Relaxed structures from a DFT study of interstitial O near the interface of amorphous HfO2 on amorphous InGaZnO4

They can include metastable forms and reference structures, such as a clean host or a free molecule. Learned potentials proposed many of the starting structures, and made any amorphous part.

A periodic cell (Ga40Hf80In40O321Zn40, charge +1, net moment 1 μB), relaxed in HSE06:
521
Lattice="11 11 0 -11 11 0 0 0 26.3517" pbc="T T T"
O -4.969 8.417 0.123
O 6.03 8.41 0.118
O -3.141 12.066 0.068
O 7.847 12.051 0.063
In -9.295 9.319 0.243
In 1.711 9.325 0.24
O 4.348 5.733 0.435
O 4.355 16.724 0.439
O -5.83 11.095 0.476
O 5.174 11.083 0.465
Ga 0.861 4.343 0.739
O -7.586 8.28 0.671
O 3.417 8.284 0.673
Ga 0.854 15.341 0.718
In -1.512 2.178 0.881
O -0.619 5.613 0.893
In -1.474 13.149 0.891
O -0.629 16.605 0.879
Zn -5.782 13.029 1.016
Zn 5.227 13.02 1.001
O 0.2 7.978 1.125
O 0.185 18.973 1.129
O -3.35 9.784 1.526
O 7.647 9.778 1.527
Zn -4.027 7.503 1.598
Zn 6.969 7.497 1.592
O -3.821 5.431 1.703
O -3.823 16.425 1.688
In -6.171 9.564 1.808
In 4.835 9.563 1.81
In -1.301 9.557 1.866
O -10.264 10.298 1.853
O 0.744 10.3 1.855
In -9.129 12.042 1.911
In 1.882 12.041 1.903
In -1.305 20.55 1.864
O 0.797 2.867 2.018
O 1.84 5.384 1.993
O 0.777 13.852 1.992
O 1.832 16.379 1.974
Zn -3.739 11.598 2.061
Zn 7.264 11.59 2.067
Ga -2.006 5.52 2.239
In 3.629 6.607 2.21
O -7.36 13.142 2.211
O 3.646 13.148 2.192
Ga -2.008 16.511 2.225
In 3.627 17.605 2.204
O -2.214 7.458 2.304
O -2.223 18.448 2.307
O -4.395 13.42 2.38
O 6.616 13.421 2.352
Ga 0.647 6.779 2.469
Ga 0.643 17.773 2.466
O -1.757 3.679 2.638
O -1.744 11.879 2.648
O 9.25 11.896 2.65
O -1.766 14.668 2.633
O 5.347 7.75 2.78
O -5.655 7.75 2.777
O -7.799 10.436 2.817
O 3.211 10.446 2.817
Zn 2.932 3.771 2.903
Zn 2.931 14.776 2.876
Zn -4.817 15.217 2.901
Zn 6.191 15.205 2.909
O 1.982 7.832 3.128
O 1.977 18.825 3.125
O -5.149 10.84 3.389
O 5.856 10.845 3.393
O 4.495 15.876 3.447
O 4.495 4.883 3.462
O -0.535 5.94 3.642
Ga -9.367 9.616 3.568
Ga 1.646 9.622 3.566
O -0.541 16.928 3.631
Zn -6.771 11.921 3.706
Zn 4.243 11.938 3.696
In 0.109 3.865 3.801
Zn 8.164 13.445 3.822
Zn -2.85 13.451 3.829
In 0.103 14.854 3.783
O -0.702 9.302 3.923
O -0.705 20.3 3.921
O -9.765 11.594 4.096
O 1.242 11.602 4.092
O -3.317 5.991 4.519
In -1.879 7.609 4.514
O -3.332 16.986 4.527
In -1.886 18.602 4.506
O 1.997 4.013 4.603
In -0.788 11.379 4.578
In 10.205 11.38 4.58
O 1.99 15.007 4.575
In -5.199 7.171 4.724
In 5.801 7.182 4.736
Ga -4.143 10.372 4.821
Ga 6.855 10.375 4.831
O 3.695 6.836 4.941
O 3.69 17.816 4.935
O -3.712 8.641 4.982
O 7.289 8.644 4.976
O -4.207 14.264 5.043
O 6.797 14.267 5.013
O -0.763 2.626 5.19
O -2.806 11.66 5.218
O 8.193 11.659 5.224
O -0.769 13.624 5.181
O -8.938 9.415 5.432
O 2.078 9.426 5.429
O -7.244 12.675 5.409
O 3.767 12.711 5.389
In 3.644 4.839 5.542
In 3.652 15.81 5.514
Ga -3.71 4.805 5.869
Ga -3.732 15.813 5.885
Ga -7.992 7.995 6.113
Ga 3.024 8.017 6.124
In -8.974 11.61 6.088
In 2.053 11.614 6.073
Zn -5.547 13.145 6.054
Zn 5.464 13.149 6.058
O -5.34 5.592 6.269
O -4.995 11.082 6.307
O 6.004 11.085 6.316
O -5.349 16.617 6.298
O -1.065 18.494 6.445
O -1.068 7.511 6.461
O -0.008 10.744 6.475
O -0.025 21.752 6.483
O -6.237 8.461 6.686
O 4.771 8.472 6.714
Zn 0.421 8.789 6.728
Zn 0.399 19.794 6.718
Ga -0.334 3.028 6.936
Ga -0.329 14.027 6.922
Ga -3.224 11.968 7.063
Ga 7.768 11.961 7.073
O 0.114 4.743 7.39
O -2.616 4.855 7.353
O 1.846 7.402 7.373
Ga -6.114 10.136 7.41
O 0.093 15.744 7.39
O -2.656 15.885 7.385
O 1.836 18.406 7.379
Ga -1.197 6.065 7.542
Ga 4.915 10.141 7.458
O 3.321 15.454 7.529
Ga -1.215 17.068 7.544
O 1.024 1.902 7.624
O 3.331 4.482 7.563
O 1.037 12.909 7.598
Zn -5.401 6.954 7.672
Zn 5.57 6.965 7.716
O -7.84 10.709 7.698
O 3.183 10.726 7.683
O -4.497 13.22 7.699
O 6.51 13.234 7.697
O -1.775 2.147 7.759
O -1.775 13.158 7.754
O -2.484 10.592 8.042
Zn 1.775 16.569 8.035
Zn 1.779 5.58 8.072
O 8.481 10.579 8.059
In -0.542 11.375 8.407
In 10.408 11.377 8.429
O -3.744 7.197 8.611
O 7.196 7.298 8.687
O 0.681 9.529 8.803
O 0.606 20.522 8.796
In -3.164 3.452 8.91
In -3.164 14.445 8.906
O -5.176 10.365 8.957
O 5.784 10.41 9.026
In -3.259 9.082 9.132
Zn 2.1 13.246 9.142
Zn 2.075 2.225 9.175
O 4.54 6.417 9.25
Ga -8.623 9.977 9.235
Ga 2.448 10.001 9.239
Ga 4.255 15.517 9.202
O 4.539 17.413 9.171
Ga 4.228 4.507 9.258
O -0.666 6.628 9.281
In 7.581 9.201 9.264
O -0.762 17.626 9.296
Zn -5.466 12.41 9.415
Zn 5.545 12.376 9.435
O 3.993 13.679 9.548
O -7.033 13.654 9.56
Ga 0.02 8.271 9.995
O -7.343 8.879 9.952
O 3.695 8.895 9.992
O -4.855 15.469 9.973
O 6.146 15.48 9.962
O 2.414 16.364 10.043
Ga -0.106 19.279 9.972
O 2.457 5.346 10.107
O -8.826 11.429 10.284
O 2.246 11.469 10.27
O -3.798 12.942 10.275
O 7.198 12.976 10.297
O -0.839 11.903 10.36
O 10.092 11.878 10.402
Ga 3.182 18.093 10.434
O -1.898 3.928 10.539
In -4.637 6.581 10.516
In 6.36 6.586 10.524
Ga 3.213 7.114 10.518
O -1.591 8.983 10.513
O -1.987 14.944 10.625
O -1.685 20 10.583
Ga -1.307 5.654 10.73
Ga -5.867 9.789 10.707
Ga -1.36 16.669 10.776
O -4.358 8.728 10.909
O 1.417 13.735 10.935
O 1.416 2.69 10.986
O 1.476 7.851 11.041
O 1.393 18.867 10.974
O 6.53 8.792 11.098
Ga 4.94 9.836 11.12
O -5.961 11.552 11.217
In -2.604 11.664 11.313
O 5.099 11.66 11.304
In 8.323 11.685 11.388
O -2.763 6.401 11.54
Zn -10.347 11.627 11.531
Zn 0.719 11.639 11.509
Ga 1.764 4.365 11.628
In -7.573 12.753 11.603
In 3.457 12.857 11.577
Ga 1.746 15.4 11.589
O -2.809 17.424 11.594
O -6.479 6.732 11.74
Zn -4.115 14.375 11.665
Zn 6.75 14.355 11.697
O 0.049 5.177 11.876
O 4.597 6.709 11.859
O 0.038 16.212 11.88
O 3.563 3.857 12.131
O 3.521 14.952 12.15
In -1.124 3.245 12.441
In -2.277 8.434 12.439
O 0.445 9.967 12.53
In -1.063 14.247 12.488
In -2.427 19.457 12.513
O -6.25 9.325 12.644
O 0.47 21.014 12.65
O 4.235 9.393 12.779
Ga 1.047 19.315 12.816
Ga 4.491 5.196 12.869
Ga 1.163 8.327 12.93
O -7.507 9.43 12.923
O -2.866 10.475 12.922
O -2.937 13.157 12.851
O 7.977 13.2 12.894
Ga 4.463 16.323 12.868
O 8.215 10.524 13.048
O -4.764 15.503 13.129
O 6.169 15.569 13.103
O -0.152 1.598 13.203
O -0.062 12.602 13.174
O -0.507 7.495 13.287
O -0.601 18.51 13.29
O 2.794 12.051 13.37
O 2.076 6.716 13.465
Zn 5.519 8.212 13.473
O -8.208 12.063 13.476
O 2.006 17.874 13.531
O 1.272 3.976 13.568
Zn -3.236 5.79 13.624
O 1.237 14.993 13.577
O -3.585 7.644 13.75
Zn -3.209 16.812 13.684
O 7.243 7.629 13.814
O -1.569 4.625 13.95
Zn 10.384 10.742 13.993
Zn -0.426 10.752 13.983
O -1.591 15.638 13.975
Hf 0.252 5.743 14.1
Zn -4.883 8.876 14.134
Hf 0.258 16.764 14.128
Zn 3.339 10.319 14.197
Hf 1.457 2.204 14.449
Hf 1.564 13.198 14.442
Zn -7.95 10.476 14.621
Hf -3.391 11.93 14.559
O 4.29 5.486 14.695
Hf 7.553 12.014 14.675
O 4.244 16.605 14.691
O 1.875 8.869 14.781
O 1.819 19.957 15.039
O -5.181 13.174 15.069
O 5.767 13.314 15.091
Hf 3 7.118 15.293
O 4.718 8.189 15.296
O -4.469 10.416 15.33
O -1.771 10.988 15.308
Hf -5.266 15.196 15.31
O -6.315 8.316 15.381
O 9.14 10.982 15.427
Hf 5.63 15.295 15.38
Hf 2.983 18.227 15.366
O -3.674 5.216 15.573
O 0.861 11.362 15.571
O -10.17 11.354 15.666
O -2.433 13.392 15.714
O -3.682 16.251 15.708
O 1.637 5.657 15.837
O 6.27 10.88 15.757
O 8.548 13.405 15.762
O 3.005 13.688 15.837
O 1.646 16.685 15.834
O 0.17 2.871 15.906
O -0.795 6.058 15.866
O -8.139 13.707 15.877
O 0.258 13.844 15.907
O -0.796 17.037 15.879
O 3.66 10.679 16.093
Hf -1.869 4.362 16.167
O -6.951 10.812 16.238
Hf -1.834 15.315 16.192
Hf 4.611 12.337 16.527
Hf -0.843 12.247 16.605
Hf -6.461 12.643 16.637
Hf -0.867 1.263 16.666
Hf 5.721 9.141 16.761
Hf 1.233 9.687 16.751
Hf -5.316 9.26 16.904
Hf 1.07 20.637 16.882
O -3.657 8.11 17.021
O 7.414 8.136 16.993
O 2.338 7.849 17.149
O -0.271 8.265 17.152
O -5.766 14.932 17.176
O -0.357 19.199 17.234
O 5.391 15.363 17.328
O 2.266 18.808 17.259
Hf 0.553 6.424 17.439
Hf 1.717 3.404 17.478
Hf 1.79 14.377 17.454
Hf 0.544 17.373 17.463
O -0.187 4.361 17.648
O -0.164 15.327 17.64
O -0.552 10.615 17.807
O -2.755 4.733 17.926
O 5.016 7.439 17.884
O -6.052 7.499 17.909
O 10.387 10.596 17.886
O -2.724 15.68 17.95
Hf -2.055 8.781 18.143
O -5.163 12.43 18.101
O 5.851 12.517 18.08
Hf -4.241 17.215 18.111
Hf -4.354 6.226 18.16
Hf -2.065 19.809 18.221
O -1.713 2.021 18.344
O -8.738 10.27 18.299
O 2.247 10.263 18.316
O -1.673 12.997 18.302
O 3.473 13.339 18.274
O -7.596 13.368 18.358
O 0.966 1.899 18.487
O 1.03 12.928 18.517
O 2.035 5.194 18.56
O 5.079 9.935 18.58
O -3.105 10.438 18.581
O 2.044 16.158 18.574
O 7.905 10.471 18.663
O -5.929 9.908 18.761
Hf 3.504 8.509 19.021
Hf -7.546 8.515 19.081
O -2.942 7.237 19.232
Hf -5.795 14.25 19.21
Hf 5.201 14.283 19.165
O -2.954 18.214 19.243
Hf -1.267 3.85 19.302
O -0.478 6.154 19.32
Hf -1.219 14.796 19.316
O -0.467 17.105 19.347
O -5.226 16.269 19.535
Hf -1.39 11.422 19.638
O -5.262 5.39 19.702
O 1.612 7.801 19.7
Hf 9.566 11.488 19.698
Hf -8.504 11.851 19.68
Hf 2.532 11.853 19.655
Hf 6.25 11.275 19.803
O 1.585 18.802 19.775
Hf -4.742 11.257 19.855
O -1.074 9.003 19.964
O -1.096 19.924 20.038
O -4.189 13.532 20.227
O 6.799 13.574 20.198
Hf 1.311 5.804 20.38
O -6.49 12.306 20.411
O 4.517 12.295 20.384
Hf 1.324 16.776 20.402
O -2.458 4.831 20.53
O -2.424 15.787 20.533
O 2.952 9.948 20.609
O -10.563 11.217 20.606
O 0.481 11.2 20.587
O 0.373 4.043 20.675
O -6.808 7.64 20.726
O 4.211 7.6 20.668
O -8.114 9.973 20.651
O 0.39 15.016 20.709
O -1.387 2.278 20.802
O -1.336 13.204 20.758
O -6.854 14.87 20.82
O 4.142 14.853 20.802
Hf -1.799 6.713 20.919
Hf -1.78 17.686 20.941
Hf 0.739 9.154 21.044
O -2.922 11.167 20.959
O 8.044 11.232 21.01
Hf 0.71 20.161 21.108
O -8.787 13.036 21.358
O 2.236 13.009 21.353
O -5.049 9.948 21.543
O 5.952 9.916 21.47
Hf 4.589 5.749 21.625
Hf 4.628 16.741 21.614
Hf -3.483 3.569 21.783
O 0.105 7.045 21.751
Hf -3.501 14.587 21.785
O 0.102 18 21.794
Hf 0.328 2.274 21.883
O -3.124 7.837 21.897
Hf 0.348 13.223 21.867
O -3.107 18.831 21.9
O 2.479 5.941 21.994
O 2.5 16.929 22.003
O -4.552 16.257 22.237
O -4.534 5.226 22.293
Hf -6.877 9.238 22.289
Hf 4.13 9.239 22.259
Hf 4.089 13.346 22.316
Hf -6.927 13.352 22.333
Hf -3.131 9.785 22.435
Hf 7.856 9.785 22.426
O 2.034 8.702 22.596
O -0.945 9.564 22.578
O 2.026 19.69 22.634
O -0.944 20.567 22.594
O 3.997 11.233 22.842
O -2.098 5.605 22.866
O -7.027 11.247 22.861
O 6.124 13.445 22.891
O -4.893 13.467 22.912
O -2.126 16.585 22.865
O -5.944 7.402 23.125
O 5.032 7.396 23.103
O 4.091 4.314 23.226
O 4.11 15.296 23.218
O -2.337 2.904 23.318
O -2.334 13.884 23.281
O 0.56 0.842 23.455
O 0.362 3.418 23.531
Hf 1.488 6.984 23.463
O 0.584 11.813 23.452
O 0.357 14.383 23.522
Hf 1.497 17.957 23.47
Hf -3.783 6.722 23.577
Hf -3.799 17.729 23.57
O -2.512 11.103 24.043
O 8.48 11.095 24.041
O 7.202 8.761 24.129
O -3.756 8.751 24.15
O -7.777 13.134 24.308
O 3.224 13.118 24.291
Hf -1.351 4.435 24.386
Hf -0.62 10.418 24.384
Hf 10.367 10.431 24.402
Hf -1.343 15.41 24.361
O -7.068 9.282 24.518
O 3.921 9.277 24.509
O 0.054 6.039 24.597
O -4.906 11.312 24.576
O 6.091 11.312 24.567
Hf -3.736 13.005 24.597
Hf 7.252 13.01 24.606
O 0.053 17.019 24.599
O 2.912 6.364 24.709
O 2.928 17.347 24.715
O -5.134 5.842 24.901
O 0.594 8.635 24.9
Hf 4.095 11.248 24.867
Hf -6.905 11.256 24.881
O -5.149 16.842 24.884
O 0.585 19.631 24.91
Hf 1.167 2.078 25.006
Hf 1.174 13.068 24.996
Hf 3.966 4.368 25.189
Hf 3.971 15.365 25.18
O -2.523 6.327 25.268
Hf -6.444 7.43 25.327
Hf 4.544 7.435 25.324
O -2.54 17.363 25.255
O -2.795 14.612 25.619
O -2.784 3.594 25.669
O -5.472 14.08 25.75
O 5.535 14.069 25.73
Hf -3.742 10.03 25.797
Hf 7.247 10.03 25.794
O -0.237 0.822 25.929
O -0.278 3.348 25.95
Hf -0.868 7.281 25.882
O -1.709 9.248 25.909
O -0.225 11.808 25.92
O -0.286 14.336 25.939
Hf -0.873 18.276 25.873
O -1.722 20.247 25.902
O 2.228 3.704 26.01
O 2.227 14.699 25.995
O -8.652 11.387 26.119
O 2.358 11.385 26.118
Zn -4.18 15.835 26.242
Zn -4.173 4.834 26.26
